Relaxed surfaces of Mo3Si4 (I4/mmm)

Miller indices refer to the conventional cell with roughly a = 3.2 Å, c = 19.1 Å. A slab's termination, or an adsorbate's site, needn't be the most stable one. Unless it was free, the lattice is the bulk crystal's, which may come from another functional.

A (001) slab (12 Mo and 16 Si atoms), relaxed in r2SCAN with the first 16 atoms held:
28
Lattice="4.4484 0 0 0 4.4484 0 0 0 33.928" pbc="T T F"
Mo 0 0 12.653
Mo 2.224 2.224 12.653
Si 2.224 0 14.103
Si 0 2.224 14.103
Mo 0 0 15.533
Mo 2.224 2.224 15.533
Si 2.224 0 16.964
Si 0 2.224 16.964
Mo 0 0 18.414
Mo 2.224 2.224 18.414
Si 2.224 0 19.697
Si 0 2.224 19.697
Si 0 0 21.043
Si 2.224 2.224 21.043
Mo 2.224 0 22.327
Mo 0 2.224 22.327
Si 0 0 7.614
Mo 2.224 0 8.781
Mo 0 2.224 8.781
Si 2.224 2.224 9.945
Si 0 0 10.073
Si 2.224 0 11.354
Si 0 2.224 11.354
Si 2.224 2.224 23.662
Si 0 0 23.861
Mo 2.224 0 25.084
Mo 0 2.224 25.084
Si 2.224 2.224 26.193

A (001) slab (6 Mo and 8 Si atoms), relaxed in r2SCAN:
14
Lattice="3.1455 0 0 0 3.1455 0 0 0 32.582" pbc="T T F"
Si 0 0 7.522
Mo 1.573 1.573 8.575
Si 0 0 10.083
Mo 1.573 1.573 11.413
Si 0 0 12.896
Mo 1.573 1.573 14.328
Si 0 0 15.62
Si 1.573 1.573 16.962
Mo 0 0 18.254
Si 1.573 1.573 19.686
Mo 0 0 21.169
Si 1.573 1.573 22.499
Mo 0 0 24.007
Si 1.573 1.573 25.06

A (107) slab (15 Mo and 20 Si atoms), relaxed in r2SCAN:
35
Lattice="3.1455 0 0 -1.5727 14.6556 0 0 0 23.0605" pbc="T T F"
Si 1.572 8.966 7.066
Si 0 6.67 7.207
Si 1.572 13.151 7.195
Si 0 2.615 7.371
Mo -0.001 11.063 7.371
Mo 1.573 4.66 7.459
Mo 1.572 0.542 7.676
Mo 0 8.489 9.015
Si 1.573 6.474 9.239
Mo -0.001 12.596 9.218
Si 0 4.393 9.413
Si 1.572 10.491 9.462
Mo 1.573 2.306 9.555
Si -0.001 0.034 9.679
Si 1.572 8.382 11.143
Mo -0.001 6.27 11.304
Si 1.573 4.18 11.484
Mo 0 10.409 11.53
Si 0 1.982 11.577
Mo 0.001 14.548 11.756
Si 1.573 12.435 11.918
Si 1.573 6.128 13.382
Mo 0 3.855 13.506
Si 1.572 1.768 13.647
Si 1.573 10.327 13.598
Mo 0.001 8.221 13.843
Si 1.572 14.343 13.822
Mo 0 12.328 14.045
Mo 0.001 5.619 15.385
Mo -0.001 1.502 15.601
Si 1.573 3.546 15.69
Mo 0.001 9.754 15.69
Si 1.574 7.666 15.866
Si 0 14.147 15.854
Si 1.573 11.851 15.994

A (110) slab (15 Mo and 20 Si atoms), relaxed in r2SCAN with the first 7 atoms held:
35
Lattice="4.4484 0 0 -2.2242 9.674 0 0 0 23.4767" pbc="T T F"
Mo 0 0 11.738
Si 2.224 1.431 11.738
Mo 0 2.881 11.738
Si 2.224 4.164 11.738
Si 0 5.51 11.738
Mo 2.224 6.793 11.738
Si 0 8.243 11.738
Si 2.224 1.561 7.2
Si 2.224 4.177 7.247
Si 0 5.497 7.247
Si 0 8.113 7.2
Mo 0 2.837 7.358
Mo 2.224 6.837 7.358
Mo 0 0 7.642
Mo 2.224 0 9.278
Mo 2.224 2.924 9.486
Si 0 4.173 9.473
Si 2.224 5.501 9.473
Mo 0.001 6.75 9.486
Si -0.001 1.558 9.593
Si 2.225 8.116 9.593
Si -0.001 1.558 13.884
Si 2.225 8.116 13.884
Mo 2.224 2.924 13.99
Si 0 4.173 14.004
Si 2.224 5.501 14.004
Mo 0.001 6.75 13.99
Mo 2.224 0 14.199
Mo 0 0 15.835
Mo 0 2.837 16.118
Mo 2.224 6.837 16.118
Si 2.224 4.177 16.23
Si 0 5.497 16.23
Si 2.224 1.561 16.276
Si 0 8.113 16.276

A (105) slab (15 Mo and 20 Si atoms), relaxed in r2SCAN:
35
Lattice="3.1455 0 0 -1.5727 12.4669 0 0 0 26.4126" pbc="T T F"
Si 0 10.328 7.174
Mo 1.573 8.366 7.675
Si 0 6.271 8.176
Si 0 1.992 8.348
Mo 1.573 4.07 8.548
Mo 0 12.45 8.787
Si 1.572 10.492 9.094
Si 0 8.526 9.632
Mo 1.572 6.578 10.193
Mo 1.573 2.525 10.409
Si 0 4.588 10.682
Si 0 0.353 10.876
Mo 0 10.715 11.126
Si 1.573 8.734 11.685
Si 0 6.7 12.2
Mo 1.573 4.687 12.714
Mo 1.573 0.563 13.206
Si 0 2.651 13.202
Si 1.573 10.941 13.21
Mo 0 8.905 13.698
Si 1.573 6.892 14.213
Si 0 4.858 14.728
Mo 1.573 2.877 15.287
Si 0 0.772 15.537
Si 1.573 9.005 15.731
Mo 0 11.068 16.004
Mo 0 7.014 16.22
Si 1.573 5.066 16.78
Si 0 3.1 17.318
Mo 1.573 1.142 17.625
Mo 0 9.522 17.864
Si 1.572 11.6 18.065
Si 1.573 7.321 18.237
Mo 0 5.226 18.737
Si 1.573 3.264 19.239
